Relaxed structures from a DFT study of SiH4 adsorbed on Si-terminated C49-TiSi2(021) (axes a < c < b)

They can include metastable forms and reference structures, such as a clean host or a free molecule. Learned potentials proposed many of the starting structures, and made any amorphous part.

A slab (H4Si61Ti30), relaxed in rev-vdW-DF2 with the first 50 atoms held:
95
Lattice="11.7086 0 0 -1.6479 11.592 0 0 0 27.5" pbc="T T F"
Si 1.822 2.099 6
Si 10.859 4.418 6
Si 8.188 6.736 6
Si 5.517 9.055 6
Si 2.845 11.373 6
Si 8.806 2.053 6.371
Si 6.135 4.371 6.371
Si 3.464 6.689 6.371
Si 0.793 9.008 6.371
Si 9.83 11.326 6.371
Ti 7.108 0.096 7.026
Ti 4.437 2.414 7.026
Ti 1.766 4.732 7.026
Ti -0.906 7.051 7.026
Ti 8.132 9.369 7.026
Ti 11.299 2.226 7.299
Ti 8.627 4.544 7.299
Ti 5.956 6.863 7.299
Ti 3.285 9.181 7.299
Ti 0.614 11.499 7.299
Si 9.6 0.269 7.954
Si 6.929 2.587 7.954
Si 4.258 4.906 7.954
Si 1.586 7.224 7.954
Si -1.085 9.543 7.954
Si 4.876 0.222 8.325
Si 2.205 2.541 8.325
Si -0.466 4.859 8.325
Si 8.571 7.177 8.325
Si 5.9 9.496 8.325
Si 0.732 0.844 9.162
Si 9.77 3.162 9.162
Si 7.098 5.481 9.162
Si 4.427 7.799 9.162
Si 1.756 10.117 9.162
Si 7.717 0.797 9.533
Si 5.045 3.115 9.533
Si 2.374 5.434 9.533
Si -0.297 7.752 9.533
Si 8.74 10.07 9.533
Ti 3.347 1.158 10.188
Ti 0.676 3.477 10.188
Ti 9.713 5.795 10.188
Ti 7.042 8.114 10.188
Ti 4.371 10.432 10.188
Ti 10.209 0.97 10.46
Ti 7.538 3.289 10.46
Ti 4.866 5.607 10.46
Ti 2.195 7.926 10.46
Ti -0.476 10.244 10.46
Si 5.842 1.337 11.133
Si 3.171 3.654 11.134
Si 0.504 5.974 11.133
Si 6.867 10.613 11.133
Si 9.539 8.292 11.154
Si 1.144 1.311 11.513
Si 10.186 3.642 11.507
Si 7.508 5.951 11.509
Si 4.845 8.278 11.506
Si 2.159 10.591 11.511
Si 8.715 1.948 12.321
Si 6.038 4.259 12.322
Si 3.373 6.583 12.32
Si 0.679 8.895 12.332
Si 9.735 11.199 12.335
Si 3.924 1.823 12.809
Si 1.257 4.143 12.812
Si 10.308 6.458 12.818
Si 7.613 8.794 12.826
Si 4.948 11.103 12.805
Ti 11.251 2.182 13.323
Ti 8.585 4.479 13.327
Ti 5.899 6.809 13.327
Ti 3.25 9.127 13.316
Ti 0.563 11.441 13.354
Ti 6.462 2.047 13.61
Ti 3.79 4.366 13.61
Ti 1.131 6.688 13.616
Ti 7.482 11.334 13.613
Ti 10.147 8.993 13.712
Si 8.415 6.988 14.268
Si 4.798 0.131 14.366
Si 2.127 2.45 14.368
Si -0.537 4.764 14.373
Si 5.8 9.417 14.366
Si 8.888 2.151 14.638
Si 6.209 4.455 14.638
Si 3.554 6.783 14.636
Si 0.941 9.124 14.633
Si 9.919 11.48 14.639
H 10.402 8.859 15.628
H 8.001 8.989 16.591
Si 9.426 8.624 16.792
H 9.616 7.214 17.231
H 10.049 9.563 17.781

A slab (H4Si61Ti30), relaxed in rev-vdW-DF2 with the first 50 atoms held:
95
Lattice="11.7086 0 0 -1.6479 11.592 0 0 0 27.5" pbc="T T F"
Si 1.822 2.099 6
Si 10.859 4.418 6
Si 8.188 6.736 6
Si 5.517 9.055 6
Si 2.845 11.373 6
Si 8.806 2.053 6.371
Si 6.135 4.371 6.371
Si 3.464 6.689 6.371
Si 0.793 9.008 6.371
Si 9.83 11.326 6.371
Ti 7.108 0.096 7.026
Ti 4.437 2.414 7.026
Ti 1.766 4.732 7.026
Ti -0.906 7.051 7.026
Ti 8.132 9.369 7.026
Ti 11.299 2.226 7.299
Ti 8.627 4.544 7.299
Ti 5.956 6.863 7.299
Ti 3.285 9.181 7.299
Ti 0.614 11.499 7.299
Si 9.6 0.269 7.954
Si 6.929 2.587 7.954
Si 4.258 4.906 7.954
Si 1.586 7.224 7.954
Si -1.085 9.543 7.954
Si 4.876 0.222 8.325
Si 2.205 2.541 8.325
Si -0.466 4.859 8.325
Si 8.571 7.177 8.325
Si 5.9 9.496 8.325
Si 0.732 0.844 9.162
Si 9.77 3.162 9.162
Si 7.098 5.481 9.162
Si 4.427 7.799 9.162
Si 1.756 10.117 9.162
Si 7.717 0.797 9.533
Si 5.045 3.115 9.533
Si 2.374 5.434 9.533
Si -0.297 7.752 9.533
Si 8.74 10.07 9.533
Ti 3.347 1.158 10.188
Ti 0.676 3.477 10.188
Ti 9.713 5.795 10.188
Ti 7.042 8.114 10.188
Ti 4.371 10.432 10.188
Ti 10.209 0.97 10.46
Ti 7.538 3.289 10.46
Ti 4.866 5.607 10.46
Ti 2.195 7.926 10.46
Ti -0.476 10.244 10.46
Si 5.844 1.337 11.136
Si 3.173 3.656 11.136
Si 0.501 5.974 11.136
Si 9.539 8.292 11.136
Si 6.867 10.611 11.136
Si 1.149 1.323 11.516
Si 10.186 3.642 11.516
Si 7.516 5.96 11.515
Si 4.843 8.279 11.515
Si 2.172 10.597 11.515
Si 8.715 1.947 12.327
Si 6.044 4.265 12.325
Si 3.372 6.584 12.324
Si 0.701 8.902 12.327
Si 9.738 11.221 12.326
Si 3.925 1.824 12.814
Si 1.254 4.143 12.814
Si 10.291 6.461 12.812
Si 7.62 8.78 12.813
Si 4.949 11.098 12.812
Ti 11.251 2.171 13.337
Ti 8.579 4.489 13.337
Ti 5.908 6.807 13.332
Ti 3.237 9.126 13.337
Ti 0.565 11.444 13.337
Ti 6.461 2.049 13.616
Ti 3.791 4.368 13.615
Ti 1.119 6.685 13.616
Ti 10.155 9.003 13.615
Ti 7.484 11.321 13.615
Si 4.794 0.126 14.366
Si 2.123 2.446 14.366
Si -0.55 4.764 14.366
Si 8.487 7.08 14.365
Si 5.815 9.399 14.364
Si 8.887 2.145 14.643
Si 6.215 4.465 14.641
Si 3.546 6.782 14.641
Si 0.873 9.101 14.643
Si 9.909 11.418 14.643
H 6.656 5.845 17.448
H 4.823 7.436 17.452
H 7.122 8.234 17.549
Si 6.189 7.157 17.986
H 6.139 7.096 19.474

A slab (H4Si61Ti30), relaxed in rev-vdW-DF2 with the first 50 atoms held:
95
Lattice="11.7086 0 0 -1.6479 11.592 0 0 0 27.5" pbc="T T F"
Si 1.822 2.099 6
Si 10.859 4.418 6
Si 8.188 6.736 6
Si 5.517 9.055 6
Si 2.845 11.373 6
Si 8.806 2.053 6.371
Si 6.135 4.371 6.371
Si 3.464 6.689 6.371
Si 0.793 9.008 6.371
Si 9.83 11.326 6.371
Ti 7.108 0.096 7.026
Ti 4.437 2.414 7.026
Ti 1.766 4.732 7.026
Ti -0.906 7.051 7.026
Ti 8.132 9.369 7.026
Ti 11.299 2.226 7.299
Ti 8.627 4.544 7.299
Ti 5.956 6.863 7.299
Ti 3.285 9.181 7.299
Ti 0.614 11.499 7.299
Si 9.6 0.269 7.954
Si 6.929 2.587 7.954
Si 4.258 4.906 7.954
Si 1.586 7.224 7.954
Si -1.085 9.543 7.954
Si 4.876 0.222 8.325
Si 2.205 2.541 8.325
Si -0.466 4.859 8.325
Si 8.571 7.177 8.325
Si 5.9 9.496 8.325
Si 0.732 0.844 9.162
Si 9.77 3.162 9.162
Si 7.098 5.481 9.162
Si 4.427 7.799 9.162
Si 1.756 10.117 9.162
Si 7.717 0.797 9.533
Si 5.045 3.115 9.533
Si 2.374 5.434 9.533
Si -0.297 7.752 9.533
Si 8.74 10.07 9.533
Ti 3.347 1.158 10.188
Ti 0.676 3.477 10.188
Ti 9.713 5.795 10.188
Ti 7.042 8.114 10.188
Ti 4.371 10.432 10.188
Ti 10.209 0.97 10.46
Ti 7.538 3.289 10.46
Ti 4.866 5.607 10.46
Ti 2.195 7.926 10.46
Ti -0.476 10.244 10.46
Si 5.844 1.337 11.136
Si 3.173 3.655 11.136
Si 0.501 5.974 11.136
Si 9.539 8.292 11.136
Si 6.867 10.611 11.136
Si 1.148 1.324 11.515
Si 10.186 3.642 11.516
Si 7.515 5.96 11.516
Si 4.843 8.279 11.516
Si 2.173 10.597 11.515
Si 8.715 1.947 12.327
Si 6.044 4.265 12.326
Si 3.373 6.584 12.327
Si 0.702 8.902 12.325
Si 9.738 11.221 12.325
Si 3.925 1.824 12.815
Si 1.254 4.144 12.811
Si 10.291 6.461 12.814
Si 7.62 8.78 12.814
Si 4.949 11.098 12.812
Ti 11.252 2.171 13.338
Ti 8.58 4.489 13.337
Ti 5.908 6.807 13.337
Ti 3.237 9.126 13.336
Ti 0.566 11.444 13.332
Ti 6.461 2.048 13.615
Ti 3.789 4.366 13.615
Ti 1.118 6.686 13.616
Ti 10.156 9.004 13.615
Ti 7.486 11.322 13.616
Si 4.794 0.124 14.366
Si 2.119 2.447 14.364
Si -0.548 4.763 14.366
Si 8.489 7.083 14.366
Si 5.816 9.402 14.366
Si 8.887 2.145 14.643
Si 6.215 4.463 14.642
Si 3.544 6.782 14.643
Si 0.873 9.102 14.642
Si 9.913 11.418 14.642
H 1.611 10.49 17.447
H 3.022 1.321 17.468
H -0.596 11.489 17.606
Si 2.482 0.042 18.01
H 2.583 0.033 19.496

A slab (H4Si61Ti30), relaxed in rev-vdW-DF2 with the first 50 atoms held:
95
Lattice="11.7086 0 0 -1.6479 11.592 0 0 0 27.5" pbc="T T F"
Si 1.822 2.099 6
Si 10.859 4.418 6
Si 8.188 6.736 6
Si 5.517 9.055 6
Si 2.845 11.373 6
Si 8.806 2.053 6.371
Si 6.135 4.371 6.371
Si 3.464 6.689 6.371
Si 0.793 9.008 6.371
Si 9.83 11.326 6.371
Ti 7.108 0.096 7.026
Ti 4.437 2.414 7.026
Ti 1.766 4.732 7.026
Ti -0.906 7.051 7.026
Ti 8.132 9.369 7.026
Ti 11.299 2.226 7.299
Ti 8.627 4.544 7.299
Ti 5.956 6.863 7.299
Ti 3.285 9.181 7.299
Ti 0.614 11.499 7.299
Si 9.6 0.269 7.954
Si 6.929 2.587 7.954
Si 4.258 4.906 7.954
Si 1.586 7.224 7.954
Si -1.085 9.543 7.954
Si 4.876 0.222 8.325
Si 2.205 2.541 8.325
Si -0.466 4.859 8.325
Si 8.571 7.177 8.325
Si 5.9 9.496 8.325
Si 0.732 0.844 9.162
Si 9.77 3.162 9.162
Si 7.098 5.481 9.162
Si 4.427 7.799 9.162
Si 1.756 10.117 9.162
Si 7.717 0.797 9.533
Si 5.045 3.115 9.533
Si 2.374 5.434 9.533
Si -0.297 7.752 9.533
Si 8.74 10.07 9.533
Ti 3.347 1.158 10.188
Ti 0.676 3.477 10.188
Ti 9.713 5.795 10.188
Ti 7.042 8.114 10.188
Ti 4.371 10.432 10.188
Ti 10.209 0.97 10.46
Ti 7.538 3.289 10.46
Ti 4.866 5.607 10.46
Ti 2.195 7.926 10.46
Ti -0.476 10.244 10.46
Si 5.844 1.337 11.136
Si 3.173 3.656 11.136
Si 0.501 5.974 11.136
Si 9.539 8.292 11.136
Si 6.867 10.611 11.136
Si 1.149 1.323 11.516
Si 10.186 3.642 11.515
Si 7.516 5.96 11.515
Si 4.843 8.28 11.515
Si 2.172 10.597 11.515
Si 8.715 1.947 12.327
Si 6.044 4.265 12.325
Si 3.372 6.584 12.325
Si 0.701 8.903 12.327
Si 9.739 11.221 12.326
Si 3.926 1.825 12.814
Si 1.254 4.143 12.814
Si 10.291 6.462 12.812
Si 7.62 8.78 12.813
Si 4.949 11.098 12.812
Ti 11.251 2.171 13.337
Ti 8.579 4.489 13.336
Ti 5.908 6.808 13.332
Ti 3.237 9.126 13.337
Ti 0.566 11.445 13.337
Ti 6.462 2.049 13.616
Ti 3.791 4.368 13.615
Ti 1.119 6.686 13.616
Ti 10.155 9.003 13.615
Ti 7.484 11.321 13.615
Si 4.795 0.126 14.366
Si 2.123 2.446 14.367
Si -0.55 4.765 14.366
Si 8.488 7.08 14.365
Si 5.815 9.399 14.365
Si 8.887 2.145 14.643
Si 6.215 4.465 14.641
Si 3.546 6.782 14.641
Si 0.873 9.101 14.643
Si 9.91 11.418 14.643
H 4.861 7.458 17.446
H 6.689 5.861 17.452
H 7.162 8.248 17.556
Si 6.224 7.174 17.987
H 6.165 7.113 19.474

A slab (H4Si61Ti30), relaxed in rev-vdW-DF2 with the first 50 atoms held:
95
Lattice="11.7086 0 0 -1.6479 11.592 0 0 0 27.5" pbc="T T F"
Si 1.822 2.099 6
Si 10.859 4.418 6
Si 8.188 6.736 6
Si 5.517 9.055 6
Si 2.845 11.373 6
Si 8.806 2.053 6.371
Si 6.135 4.371 6.371
Si 3.464 6.689 6.371
Si 0.793 9.008 6.371
Si 9.83 11.326 6.371
Ti 7.108 0.096 7.026
Ti 4.437 2.414 7.026
Ti 1.766 4.732 7.026
Ti -0.906 7.051 7.026
Ti 8.132 9.369 7.026
Ti 11.299 2.226 7.299
Ti 8.627 4.544 7.299
Ti 5.956 6.863 7.299
Ti 3.285 9.181 7.299
Ti 0.614 11.499 7.299
Si 9.6 0.269 7.954
Si 6.929 2.587 7.954
Si 4.258 4.906 7.954
Si 1.586 7.224 7.954
Si -1.085 9.543 7.954
Si 4.876 0.222 8.325
Si 2.205 2.541 8.325
Si -0.466 4.859 8.325
Si 8.571 7.177 8.325
Si 5.9 9.496 8.325
Si 0.732 0.844 9.162
Si 9.77 3.162 9.162
Si 7.098 5.481 9.162
Si 4.427 7.799 9.162
Si 1.756 10.117 9.162
Si 7.717 0.797 9.533
Si 5.045 3.115 9.533
Si 2.374 5.434 9.533
Si -0.297 7.752 9.533
Si 8.74 10.07 9.533
Ti 3.347 1.158 10.188
Ti 0.676 3.477 10.188
Ti 9.713 5.795 10.188
Ti 7.042 8.114 10.188
Ti 4.371 10.432 10.188
Ti 10.209 0.97 10.46
Ti 7.538 3.289 10.46
Ti 4.866 5.607 10.46
Ti 2.195 7.926 10.46
Ti -0.476 10.244 10.46
Si 5.844 1.337 11.136
Si 3.172 3.655 11.136
Si 0.501 5.974 11.136
Si 9.539 8.292 11.136
Si 6.867 10.611 11.136
Si 1.149 1.323 11.516
Si 10.186 3.642 11.516
Si 7.514 5.96 11.516
Si 4.844 8.279 11.515
Si 2.172 10.598 11.515
Si 8.715 1.947 12.326
Si 6.044 4.265 12.327
Si 3.373 6.583 12.324
Si 0.7 8.903 12.325
Si 9.738 11.221 12.327
Si 3.925 1.824 12.812
Si 1.254 4.143 12.814
Si 10.291 6.462 12.814
Si 7.62 8.78 12.812
Si 4.948 11.098 12.813
Ti 11.251 2.171 13.337
Ti 8.58 4.489 13.337
Ti 5.908 6.807 13.336
Ti 3.237 9.126 13.332
Ti 0.566 11.444 13.337
Ti 6.461 2.047 13.615
Ti 3.79 4.367 13.616
Ti 1.119 6.686 13.615
Ti 10.156 9.004 13.616
Ti 7.484 11.321 13.615
Si 4.792 0.125 14.365
Si 2.123 2.444 14.366
Si -0.548 4.764 14.366
Si 8.487 7.083 14.366
Si 5.816 9.398 14.365
Si 8.886 2.144 14.643
Si 6.216 4.463 14.643
Si 3.544 6.783 14.641
Si 0.875 9.1 14.641
Si 9.91 11.419 14.643
H 4.031 8.092 17.456
H 2.199 9.684 17.452
H 4.498 10.48 17.565
Si 3.561 9.404 17.993
H 3.502 9.339 19.481
